Relaxed structures from a DFT study of these cases:
- the reaction ZnCl2* + CO(g) → ZnCl2(CO)* at a top Zn atom (originally bonded to 3 O) on bare wurtzite ZnO(10-10)
- a top Zn atom (originally bonded to 3 O) carrying 2 Cl (the surface has 2 H on its O atoms) on bare wurtzite ZnO(10-10)
- a top Zn atom (originally bonded to 3 O) carrying 2 Cl and 1 CO (the surface has 2 H on its O atoms) on bare wurtzite ZnO(10-10)
- the etch reaction ZnO(s) + 2 HCl(g) + CO(g) → ZnCl2(CO)(g) + H2O(g) of bulk ZnO (P63mc)
- the reaction Zn* + 2 HCl(g) + CO(g) → Zn vacancy holding 2 H + ZnCl2(CO)(g) at a top Zn atom (originally bonded to 3 O) on bare wurtzite ZnO(10-10)
- the reaction ZnCl2(CO)* + 2 H* (on O) → Zn vacancy holding 2 H + ZnCl2(CO)(g) at a top Zn atom (originally bonded to 3 O) on bare wurtzite ZnO(10-10)

They can include metastable forms and reference structures, such as a clean host or a free molecule. Learned potentials proposed many of the starting structures, and made any amorphous part.

A slab (Cl2H2O64Zn64), relaxed in r2SCAN+rVV10 with the first 64 atoms held:
132
Lattice="12.232 0 0 -5.4269 10.9622 0 0 0 30" pbc="T T F"
O 2.527 0.332 6
O 8.643 0.332 6
O 4.228 3.072 6
O 10.344 3.072 6
O -0.187 5.813 6
O 5.929 5.813 6
O 1.514 8.554 6
O 7.63 8.554 6
Zn 0.992 1.289 6.344
Zn 7.108 1.289 6.344
Zn 2.693 4.03 6.344
Zn 8.809 4.03 6.344
Zn -1.722 6.77 6.344
Zn 4.394 6.77 6.344
Zn -0.02 9.511 6.344
Zn 6.096 9.511 6.344
Zn 3.892 1.382 6.815
Zn 10.008 1.382 6.815
Zn -0.522 4.123 6.815
Zn 5.593 4.123 6.815
Zn 1.179 6.863 6.815
Zn 7.295 6.863 6.815
Zn -3.236 9.604 6.815
Zn 2.88 9.604 6.815
O 5.562 0.35 6.964
O 11.678 0.35 6.964
O 1.147 3.091 6.964
O 7.263 3.091 6.964
O 2.848 5.832 6.964
O 8.964 5.832 6.964
O -1.566 8.572 6.964
O 4.55 8.572 6.964
O 3.349 1.715 8.765
O 9.465 1.715 8.765
O -1.066 4.455 8.765
O 5.05 4.455 8.765
O 0.635 7.196 8.765
O 6.751 7.196 8.765
O -3.779 9.936 8.765
O 2.336 9.936 8.765
Zn 6.102 0.01 8.878
Zn 12.218 0.01 8.878
Zn 1.687 2.75 8.878
Zn 7.803 2.75 8.878
Zn 3.389 5.491 8.878
Zn 9.505 5.491 8.878
Zn -1.026 8.231 8.878
Zn 5.09 8.231 8.878
Zn 3.021 0.02 9.675
Zn 9.136 0.02 9.675
Zn 4.722 2.76 9.675
Zn 10.838 2.76 9.675
Zn 0.307 5.501 9.675
Zn 6.423 5.501 9.675
Zn 2.008 8.242 9.675
Zn 8.124 8.242 9.675
O 0.285 1.722 9.758
O 6.401 1.722 9.758
O 1.986 4.463 9.758
O 8.102 4.463 9.758
O -2.428 7.203 9.758
O 3.688 7.203 9.758
O -0.727 9.944 9.758
O 5.389 9.944 9.758
O 7.595 8.572 11.524
O 2.511 0.344 11.557
O 8.589 0.369 11.554
Zn 0.836 1.372 11.637
Zn 6.899 1.398 11.639
O 4.221 3.058 11.614
O 10.31 3.101 11.565
Zn 2.543 4.102 11.634
Zn 8.63 4.13 11.616
O -0.213 5.814 11.568
O 5.908 5.834 11.568
Zn -1.882 6.858 11.604
Zn 4.228 6.877 11.637
O 1.477 8.571 11.562
Zn -0.196 9.631 11.639
Zn 5.932 9.615 11.64
Zn 10.012 1.37 12.423
Zn -0.495 4.097 12.437
Zn 1.195 6.853 12.433
Zn 2.868 9.619 12.444
O 11.668 0.359 12.537
O 7.257 3.11 12.548
Zn 5.584 4.159 12.507
O 2.854 5.811 12.539
O 8.952 5.836 12.533
Zn 7.277 6.911 12.488
O -1.566 8.536 12.518
O 4.531 8.582 12.53
Zn -3.248 9.587 12.461
O 5.565 0.345 12.577
Zn 3.867 1.338 12.551
O 1.158 3.073 12.562
O 9.442 1.728 14.343
O 6.835 7.245 14.347
O -3.77 9.865 14.279
Zn 7.729 2.663 14.404
O -1.106 4.492 14.371
O 5.126 4.476 14.447
Zn 9.477 5.545 14.357
O 0.601 7.19 14.35
Zn -1.019 8.335 14.393
O 2.323 9.964 14.357
Zn 6.05 0.03 14.548
O 3.351 1.6 14.48
Zn 1.721 2.69 14.512
Zn 3.403 5.477 14.476
Zn 5.118 8.229 14.457
Zn -5.376 10.947 14.475
Zn -1.219 2.648 14.919
Zn 0.516 5.366 14.919
Zn 2.171 8.147 14.944
Zn 4.833 2.662 15.035
Zn 3.903 10.866 14.957
O 3.718 7.189 15.245
O 0.295 1.701 15.285
O 2.04 4.413 15.282
O 8.113 4.442 15.277
O -2.458 7.226 15.341
O -0.708 9.917 15.331
O 5.444 9.923 15.273
O 6.41 1.732 15.364
Zn 6.371 5.639 15.364
Zn -2.4 10.785 15.387
Zn 7.981 8.358 15.524
H 8.275 4.388 16.228
H -2.216 7.123 16.271
Cl -3.537 9.818 17.216
Cl 6.976 6.549 17.313

A slab (Cl2H2O64Zn64), relaxed in r2SCAN+rVV10 with the first 64 atoms held:
132
Lattice="12.232 0 0 -5.4269 10.9622 0 0 0 30" pbc="T T F"
O 2.527 0.332 6
O 8.643 0.332 6
O 4.228 3.072 6
O 10.344 3.072 6
O -0.187 5.813 6
O 5.929 5.813 6
O 1.514 8.554 6
O 7.63 8.554 6
Zn 0.992 1.289 6.344
Zn 7.108 1.289 6.344
Zn 2.693 4.03 6.344
Zn 8.809 4.03 6.344
Zn -1.722 6.77 6.344
Zn 4.394 6.77 6.344
Zn -0.02 9.511 6.344
Zn 6.096 9.511 6.344
Zn 3.892 1.382 6.815
Zn 10.008 1.382 6.815
Zn -0.522 4.123 6.815
Zn 5.593 4.123 6.815
Zn 1.179 6.863 6.815
Zn 7.295 6.863 6.815
Zn -3.236 9.604 6.815
Zn 2.88 9.604 6.815
O 5.562 0.35 6.964
O 11.678 0.35 6.964
O 1.147 3.091 6.964
O 7.263 3.091 6.964
O 2.848 5.832 6.964
O 8.964 5.832 6.964
O -1.566 8.572 6.964
O 4.55 8.572 6.964
O 3.349 1.715 8.765
O 9.465 1.715 8.765
O -1.066 4.455 8.765
O 5.05 4.455 8.765
O 0.635 7.196 8.765
O 6.751 7.196 8.765
O -3.779 9.936 8.765
O 2.336 9.936 8.765
Zn 6.102 0.01 8.878
Zn 12.218 0.01 8.878
Zn 1.687 2.75 8.878
Zn 7.803 2.75 8.878
Zn 3.389 5.491 8.878
Zn 9.505 5.491 8.878
Zn -1.026 8.231 8.878
Zn 5.09 8.231 8.878
Zn 3.021 0.02 9.675
Zn 9.136 0.02 9.675
Zn 4.722 2.76 9.675
Zn 10.838 2.76 9.675
Zn 0.307 5.501 9.675
Zn 6.423 5.501 9.675
Zn 2.008 8.242 9.675
Zn 8.124 8.242 9.675
O 0.285 1.722 9.758
O 6.401 1.722 9.758
O 1.986 4.463 9.758
O 8.102 4.463 9.758
O -2.428 7.203 9.758
O 3.688 7.203 9.758
O -0.727 9.944 9.758
O 5.389 9.944 9.758
O 7.594 8.572 11.525
O 2.511 0.344 11.557
O 8.589 0.369 11.554
Zn 0.836 1.372 11.637
Zn 6.899 1.398 11.639
O 4.221 3.058 11.614
O 10.31 3.101 11.565
Zn 2.543 4.102 11.634
Zn 8.63 4.131 11.616
O -0.213 5.814 11.568
O 5.909 5.834 11.569
Zn -1.883 6.858 11.604
Zn 4.228 6.877 11.637
O 1.477 8.571 11.562
Zn -0.196 9.631 11.639
Zn 5.932 9.615 11.64
Zn 10.012 1.37 12.422
Zn -0.495 4.096 12.437
Zn 1.195 6.853 12.433
Zn 2.869 9.618 12.444
O 11.667 0.359 12.537
O 7.256 3.11 12.548
Zn 5.584 4.159 12.507
O 2.854 5.811 12.539
O 8.952 5.836 12.533
Zn 7.276 6.911 12.49
O -1.565 8.536 12.518
O 4.532 8.582 12.531
Zn -3.247 9.587 12.46
O 5.564 0.345 12.577
Zn 3.867 1.338 12.551
O 1.158 3.073 12.562
O 9.442 1.729 14.343
O 6.836 7.245 14.349
O -3.77 9.866 14.277
Zn 7.729 2.664 14.404
O -1.106 4.491 14.37
O 5.126 4.475 14.447
Zn 9.476 5.544 14.357
O 0.601 7.19 14.35
Zn -1.018 8.335 14.394
O 2.322 9.962 14.357
Zn 6.049 0.029 14.548
O 3.351 1.601 14.48
Zn 1.721 2.691 14.512
Zn 3.403 5.476 14.476
Zn 5.118 8.229 14.458
Zn -5.377 10.947 14.475
Zn -1.219 2.647 14.919
Zn 0.515 5.366 14.92
Zn 2.172 8.146 14.944
Zn 4.834 2.662 15.035
Zn 3.901 10.866 14.956
O 3.719 7.188 15.245
O 0.295 1.701 15.285
O 2.04 4.413 15.282
O 8.114 4.441 15.277
O -2.458 7.225 15.341
O -0.71 9.917 15.331
O 5.443 9.924 15.273
O 6.41 1.731 15.363
Zn 6.369 5.638 15.368
Zn -2.401 10.785 15.386
Zn 7.983 8.358 15.521
H 8.275 4.388 16.228
H -2.215 7.122 16.27
Cl -3.539 9.812 17.214
Cl 6.97 6.539 17.319

A slab (Cl2H2O64Zn64), relaxed in r2SCAN+rVV10 with the first 64 atoms held:
132
Lattice="12.232 0 0 -5.4269 10.9622 0 0 0 30" pbc="T T F"
O 2.527 0.332 6
O 8.643 0.332 6
O 4.228 3.072 6
O 10.344 3.072 6
O -0.187 5.813 6
O 5.929 5.813 6
O 1.514 8.554 6
O 7.63 8.554 6
Zn 0.992 1.289 6.344
Zn 7.108 1.289 6.344
Zn 2.693 4.03 6.344
Zn 8.809 4.03 6.344
Zn -1.722 6.77 6.344
Zn 4.394 6.77 6.344
Zn -0.02 9.511 6.344
Zn 6.096 9.511 6.344
Zn 3.892 1.382 6.815
Zn 10.008 1.382 6.815
Zn -0.522 4.123 6.815
Zn 5.593 4.123 6.815
Zn 1.179 6.863 6.815
Zn 7.295 6.863 6.815
Zn -3.236 9.604 6.815
Zn 2.88 9.604 6.815
O 5.562 0.35 6.964
O 11.678 0.35 6.964
O 1.147 3.091 6.964
O 7.263 3.091 6.964
O 2.848 5.832 6.964
O 8.964 5.832 6.964
O -1.566 8.572 6.964
O 4.55 8.572 6.964
O 3.349 1.715 8.765
O 9.465 1.715 8.765
O -1.066 4.455 8.765
O 5.05 4.455 8.765
O 0.635 7.196 8.765
O 6.751 7.196 8.765
O -3.779 9.936 8.765
O 2.336 9.936 8.765
Zn 6.102 0.01 8.878
Zn 12.218 0.01 8.878
Zn 1.687 2.75 8.878
Zn 7.803 2.75 8.878
Zn 3.389 5.491 8.878
Zn 9.505 5.491 8.878
Zn -1.026 8.231 8.878
Zn 5.09 8.231 8.878
Zn 3.021 0.02 9.675
Zn 9.136 0.02 9.675
Zn 4.722 2.76 9.675
Zn 10.838 2.76 9.675
Zn 0.307 5.501 9.675
Zn 6.423 5.501 9.675
Zn 2.008 8.242 9.675
Zn 8.124 8.242 9.675
O 0.285 1.722 9.758
O 6.401 1.722 9.758
O 1.986 4.463 9.758
O 8.102 4.463 9.758
O -2.428 7.203 9.758
O 3.688 7.203 9.758
O -0.727 9.944 9.758
O 5.389 9.944 9.758
O 7.598 8.568 11.523
O 2.498 0.337 11.559
O 8.586 0.37 11.56
Zn 0.832 1.37 11.636
Zn 6.891 1.409 11.638
O 4.211 3.063 11.612
O 10.316 3.093 11.56
Zn 2.533 4.114 11.646
Zn 8.635 4.126 11.613
O -0.206 5.813 11.558
O 5.898 5.847 11.568
Zn -1.881 6.864 11.62
Zn 4.222 6.883 11.639
O 1.483 8.567 11.557
Zn -0.2 9.623 11.645
Zn 5.952 9.603 11.622
Zn 10.004 1.382 12.411
Zn -0.496 4.106 12.435
Zn 1.177 6.859 12.45
Zn 2.854 9.618 12.43
Zn 3.847 1.342 12.549
O 7.247 3.118 12.541
Zn 5.569 4.172 12.508
O 8.954 5.814 12.503
Zn 7.307 6.894 12.486
O -1.534 8.534 12.524
Zn -3.206 9.552 12.458
O 11.645 0.343 12.56
O 5.554 0.354 12.558
O 1.155 3.062 12.571
O 2.855 5.825 12.557
O 4.538 8.611 12.556
O -1.119 4.484 14.332
O 0.589 7.207 14.343
O 6.822 7.255 14.33
O -3.786 9.832 14.259
Zn 0.15 0.026 14.399
O 9.452 1.752 14.35
Zn 7.726 2.722 14.4
Zn -2.736 5.635 14.376
Zn 5.117 8.131 14.399
O 2.311 9.945 14.358
Zn 6.006 0.023 14.514
O 3.332 1.614 14.482
Zn 1.71 2.717 14.537
O 5.106 4.477 14.453
Zn 3.382 5.484 14.512
Zn -1.124 8.265 14.509
Zn -1.204 2.687 14.916
Zn 3.76 10.957 14.943
Zn 4.842 2.648 15.024
Zn 0.444 5.409 14.961
Zn 2.126 8.13 14.96
O 0.274 1.687 15.301
O 6.432 1.716 15.328
O 1.985 4.448 15.292
O 8.098 4.469 15.279
O -2.438 7.188 15.342
O 3.704 7.222 15.275
O -0.739 9.932 15.307
O 5.379 9.967 15.336
Zn 6.378 5.638 15.365
Zn -2.43 10.775 15.389
Zn -4.037 8.207 15.528
H 8.313 4.422 16.22
H 5.65 9.856 16.26
Cl -3.764 9.964 17.158
Cl 6.775 6.645 17.307

A slab (CCl2H2O65Zn64), relaxed in r2SCAN+rVV10 with the first 64 atoms held:
134
Lattice="12.232 0 0 -5.4269 10.9622 0 0 0 30" pbc="T T F"
O 2.527 0.332 6
O 8.643 0.332 6
O 4.228 3.072 6
O 10.344 3.072 6
O -0.187 5.813 6
O 5.929 5.813 6
O 1.514 8.554 6
O 7.63 8.554 6
Zn 0.992 1.289 6.344
Zn 7.108 1.289 6.344
Zn 2.693 4.03 6.344
Zn 8.809 4.03 6.344
Zn -1.722 6.77 6.344
Zn 4.394 6.77 6.344
Zn -0.02 9.511 6.344
Zn 6.096 9.511 6.344
Zn 3.892 1.382 6.815
Zn 10.008 1.382 6.815
Zn -0.522 4.123 6.815
Zn 5.593 4.123 6.815
Zn 1.179 6.863 6.815
Zn 7.295 6.863 6.815
Zn -3.236 9.604 6.815
Zn 2.88 9.604 6.815
O 5.562 0.35 6.964
O 11.678 0.35 6.964
O 1.147 3.091 6.964
O 7.263 3.091 6.964
O 2.848 5.832 6.964
O 8.964 5.832 6.964
O -1.566 8.572 6.964
O 4.55 8.572 6.964
O 3.349 1.715 8.765
O 9.465 1.715 8.765
O -1.066 4.455 8.765
O 5.05 4.455 8.765
O 0.635 7.196 8.765
O 6.751 7.196 8.765
O -3.779 9.936 8.765
O 2.336 9.936 8.765
Zn 6.102 0.01 8.878
Zn 12.218 0.01 8.878
Zn 1.687 2.75 8.878
Zn 7.803 2.75 8.878
Zn 3.389 5.491 8.878
Zn 9.505 5.491 8.878
Zn -1.026 8.231 8.878
Zn 5.09 8.231 8.878
Zn 3.021 0.02 9.675
Zn 9.136 0.02 9.675
Zn 4.722 2.76 9.675
Zn 10.838 2.76 9.675
Zn 0.307 5.501 9.675
Zn 6.423 5.501 9.675
Zn 2.008 8.242 9.675
Zn 8.124 8.242 9.675
O 0.285 1.722 9.758
O 6.401 1.722 9.758
O 1.986 4.463 9.758
O 8.102 4.463 9.758
O -2.428 7.203 9.758
O 3.688 7.203 9.758
O -0.727 9.944 9.758
O 5.389 9.944 9.758
O 7.589 8.569 11.523
O 2.498 0.359 11.556
O 8.583 0.36 11.556
Zn 0.815 1.383 11.641
Zn 6.896 1.392 11.638
O 4.211 3.067 11.61
O 10.308 3.093 11.56
Zn 2.534 4.121 11.637
Zn 8.63 4.128 11.619
O -0.206 5.819 11.563
O 5.909 5.839 11.565
Zn -1.881 6.855 11.614
Zn 4.236 6.89 11.646
O 1.485 8.569 11.557
Zn -0.184 9.618 11.646
Zn 5.925 9.612 11.643
Zn -3.192 9.565 12.344
Zn 9.995 1.373 12.424
Zn -0.51 4.108 12.437
Zn 1.195 6.859 12.445
Zn 2.878 9.606 12.449
O 11.656 0.359 12.546
Zn 3.863 1.353 12.535
O 7.242 3.108 12.536
Zn 5.576 4.168 12.5
O 2.861 5.82 12.546
O 8.955 5.823 12.52
Zn 7.282 6.903 12.513
O -1.55 8.534 12.539
O 5.545 0.347 12.567
O 1.152 3.08 12.556
O 4.543 8.586 12.558
O -3.847 9.861 14.194
O 9.424 1.745 14.342
O -1.112 4.485 14.346
O 0.628 7.211 14.35
O 2.276 9.949 14.348
Zn 7.705 2.676 14.394
Zn -2.74 5.631 14.375
O 6.893 7.293 14.357
Zn 6.006 0.003 14.533
Zn 12.168 0.011 14.502
O 3.308 1.589 14.471
Zn 1.699 2.73 14.501
O 5.125 4.472 14.454
Zn 3.406 5.49 14.489
Zn 5.202 8.244 14.509
Zn -1.077 8.251 14.484
H -4.142 8.967 14.469
Zn -1.228 2.66 14.907
Zn 0.472 5.4 14.941
Zn 2.216 8.128 14.94
Zn 4.812 2.653 15.014
Zn 3.818 10.887 14.952
O 0.295 1.706 15.286
O 6.386 1.714 15.339
O 2.016 4.444 15.28
O 8.098 4.452 15.264
Zn 6.429 5.683 15.257
O 3.77 7.192 15.267
O -0.773 9.915 15.32
O 5.36 9.968 15.313
O -2.34 7.141 15.422
Zn -2.43 10.79 15.361
H 8.282 4.358 16.207
Zn -3.567 7.764 16.684
Cl -3.613 9.977 17.245
Cl 6.971 6.441 17.442
C -1.748 7.32 18.058
O -0.64 7.219 18.226

A slab (CCl2H2O65Zn64), relaxed in r2SCAN+rVV10 with the first 64 atoms held:
134
Lattice="12.232 0 0 -5.4269 10.9622 0 0 0 30" pbc="T T F"
O 2.527 0.332 6
O 8.643 0.332 6
O 4.228 3.072 6
O 10.344 3.072 6
O -0.187 5.813 6
O 5.929 5.813 6
O 1.514 8.554 6
O 7.63 8.554 6
Zn 0.992 1.289 6.344
Zn 7.108 1.289 6.344
Zn 2.693 4.03 6.344
Zn 8.809 4.03 6.344
Zn -1.722 6.77 6.344
Zn 4.394 6.77 6.344
Zn -0.02 9.511 6.344
Zn 6.096 9.511 6.344
Zn 3.892 1.382 6.815
Zn 10.008 1.382 6.815
Zn -0.522 4.123 6.815
Zn 5.593 4.123 6.815
Zn 1.179 6.863 6.815
Zn 7.295 6.863 6.815
Zn -3.236 9.604 6.815
Zn 2.88 9.604 6.815
O 5.562 0.35 6.964
O 11.678 0.35 6.964
O 1.147 3.091 6.964
O 7.263 3.091 6.964
O 2.848 5.832 6.964
O 8.964 5.832 6.964
O -1.566 8.572 6.964
O 4.55 8.572 6.964
O 3.349 1.715 8.765
O 9.465 1.715 8.765
O -1.066 4.455 8.765
O 5.05 4.455 8.765
O 0.635 7.196 8.765
O 6.751 7.196 8.765
O -3.779 9.936 8.765
O 2.336 9.936 8.765
Zn 6.102 0.01 8.878
Zn 12.218 0.01 8.878
Zn 1.687 2.75 8.878
Zn 7.803 2.75 8.878
Zn 3.389 5.491 8.878
Zn 9.505 5.491 8.878
Zn -1.026 8.231 8.878
Zn 5.09 8.231 8.878
Zn 3.021 0.02 9.675
Zn 9.136 0.02 9.675
Zn 4.722 2.76 9.675
Zn 10.838 2.76 9.675
Zn 0.307 5.501 9.675
Zn 6.423 5.501 9.675
Zn 2.008 8.242 9.675
Zn 8.124 8.242 9.675
O 0.285 1.722 9.758
O 6.401 1.722 9.758
O 1.986 4.463 9.758
O 8.102 4.463 9.758
O -2.428 7.203 9.758
O 3.688 7.203 9.758
O -0.727 9.944 9.758
O 5.389 9.944 9.758
O 2.497 0.387 11.549
O 5.864 5.811 11.549
O 7.59 8.576 11.54
O 8.601 0.354 11.557
Zn 0.807 1.404 11.646
Zn 6.917 1.402 11.65
O 4.209 3.082 11.609
O 10.318 3.085 11.566
Zn 2.529 4.124 11.643
Zn 8.63 4.107 11.635
O -0.205 5.822 11.56
Zn -1.873 6.859 11.611
Zn 4.202 6.875 11.646
O 1.489 8.566 11.566
Zn -0.175 9.628 11.635
Zn 5.914 9.616 11.645
Zn 7.307 6.83 12.342
Zn -3.204 9.605 12.342
Zn 10.009 1.368 12.446
Zn 2.887 9.606 12.447
Zn 3.874 1.368 12.524
Zn -0.528 4.123 12.454
Zn 5.596 4.141 12.525
O 8.972 5.827 12.5
Zn 1.174 6.864 12.455
O -1.565 8.559 12.5
O 5.549 0.349 12.558
O 11.679 0.343 12.562
O 1.141 3.097 12.57
O 7.253 3.094 12.558
O 2.835 5.824 12.572
O 4.549 8.565 12.562
O 6.732 7.122 14.234
O -3.718 9.988 14.236
O 9.448 1.728 14.346
O 2.319 9.95 14.347
O -1.122 4.549 14.362
Zn 9.411 5.593 14.436
O 0.529 7.207 14.363
Zn -1.159 8.268 14.435
Zn 6.056 0.014 14.507
Zn 12.206 0.01 14.521
O 3.342 1.647 14.465
Zn 1.693 2.727 14.512
Zn 7.78 2.788 14.506
O 5.109 4.496 14.465
Zn 3.408 5.494 14.515
Zn 5.079 8.24 14.52
H 7.564 7.467 14.616
H -3.652 9.088 14.617
Zn -1.264 2.721 14.944
Zn 0.505 5.38 14.926
Zn 2.103 8.147 14.945
Zn 4.873 2.67 15.002
Zn 3.865 10.888 14.963
O -2.823 7.447 15.132
O 0.261 1.734 15.28
O 6.422 1.709 15.311
O 2.026 4.435 15.313
O 8.169 4.465 15.313
O 3.664 7.218 15.283
O -0.699 9.882 15.313
O 5.406 9.931 15.309
Zn 6.561 5.435 15.384
Zn -2.283 10.892 15.385
Zn -3.46 7.845 16.854
Cl 6.799 6.783 17.348
Cl -3.383 10.08 17.351
C -2.372 7.141 18.547
O -1.939 6.843 19.536

A slab (CCl2H2O65Zn64), relaxed in r2SCAN+rVV10 with the first 64 atoms held:
134
Lattice="12.232 0 0 -5.4269 10.9622 0 0 0 30" pbc="T T F"
O 2.527 0.332 6
O 8.643 0.332 6
O 4.228 3.072 6
O 10.344 3.072 6
O -0.187 5.813 6
O 5.929 5.813 6
O 1.514 8.554 6
O 7.63 8.554 6
Zn 0.992 1.289 6.344
Zn 7.108 1.289 6.344
Zn 2.693 4.03 6.344
Zn 8.809 4.03 6.344
Zn -1.722 6.77 6.344
Zn 4.394 6.77 6.344
Zn -0.02 9.511 6.344
Zn 6.096 9.511 6.344
Zn 3.892 1.382 6.815
Zn 10.008 1.382 6.815
Zn -0.522 4.123 6.815
Zn 5.593 4.123 6.815
Zn 1.179 6.863 6.815
Zn 7.295 6.863 6.815
Zn -3.236 9.604 6.815
Zn 2.88 9.604 6.815
O 5.562 0.35 6.964
O 11.678 0.35 6.964
O 1.147 3.091 6.964
O 7.263 3.091 6.964
O 2.848 5.832 6.964
O 8.964 5.832 6.964
O -1.566 8.572 6.964
O 4.55 8.572 6.964
O 3.349 1.715 8.765
O 9.465 1.715 8.765
O -1.066 4.455 8.765
O 5.05 4.455 8.765
O 0.635 7.196 8.765
O 6.751 7.196 8.765
O -3.779 9.936 8.765
O 2.336 9.936 8.765
Zn 6.102 0.01 8.878
Zn 12.218 0.01 8.878
Zn 1.687 2.75 8.878
Zn 7.803 2.75 8.878
Zn 3.389 5.491 8.878
Zn 9.505 5.491 8.878
Zn -1.026 8.231 8.878
Zn 5.09 8.231 8.878
Zn 3.021 0.02 9.675
Zn 9.136 0.02 9.675
Zn 4.722 2.76 9.675
Zn 10.838 2.76 9.675
Zn 0.307 5.501 9.675
Zn 6.423 5.501 9.675
Zn 2.008 8.242 9.675
Zn 8.124 8.242 9.675
O 0.285 1.722 9.758
O 6.401 1.722 9.758
O 1.986 4.463 9.758
O 8.102 4.463 9.758
O -2.428 7.203 9.758
O 3.688 7.203 9.758
O -0.727 9.944 9.758
O 5.389 9.944 9.758
O 5.858 5.818 11.536
O 7.613 8.598 11.534
O 2.496 0.296 11.595
O 8.606 0.391 11.557
Zn 0.832 1.355 11.646
Zn 6.916 1.418 11.636
O 4.211 3.067 11.608
O 10.332 3.08 11.569
Zn 2.527 4.109 11.636
Zn 8.662 4.102 11.611
O -0.208 5.815 11.561
Zn -1.864 6.876 11.612
Zn 4.199 6.894 11.639
O 1.466 8.572 11.556
Zn -0.213 9.631 11.65
Zn 5.932 9.619 11.641
Zn 7.33 6.832 12.256
Zn 10.045 1.358 12.445
Zn 2.835 9.644 12.432
O 5.571 0.364 12.548
Zn 3.866 1.338 12.515
O 7.248 3.137 12.541
Zn -0.495 4.113 12.456
Zn 5.565 4.16 12.509
O 2.85 5.813 12.541
O 8.971 5.811 12.515
Zn 1.184 6.859 12.451
O -1.567 8.546 12.531
O 4.501 8.608 12.508
O 11.693 0.329 12.59
O 1.152 3.065 12.55
Zn -3.252 9.566 12.591
O 6.716 7.281 14.092
O 9.439 1.79 14.348
O 0.618 7.194 14.346
H 7.375 7.957 14.346
O 3.358 1.655 14.44
Zn 7.737 2.741 14.402
O -1.105 4.487 14.364
Zn -2.701 5.657 14.385
Zn 4.998 8.324 14.444
O 2.315 9.988 14.352
Zn 6.048 0.066 14.516
Zn 1.703 2.722 14.498
O 5.148 4.558 14.461
Zn 3.372 5.497 14.481
Zn -1.065 8.269 14.458
O -3.805 9.698 14.472
Zn -5.362 10.881 14.565
Zn -1.179 2.65 14.911
Zn 4.837 2.722 15.008
Zn 0.468 5.404 15.034
Zn 2.141 8.176 14.951
Zn 3.857 10.944 14.965
O 0.319 1.674 15.283
O 6.409 1.778 15.329
O 2.023 4.429 15.283
O 8.074 4.541 15.286
Zn 6.414 5.737 15.33
O 3.698 7.208 15.259
O -0.716 9.942 15.253
O 5.369 9.962 15.309
Zn -2.364 10.872 15.342
O -2.376 7.205 15.387
H 8.317 4.445 16.216
Zn -3.582 8.423 16.166
Cl 6.96 7.011 17.14
O -0.272 6.12 17.251
Cl -3.241 10.256 17.439
C -1.112 6.755 17.676
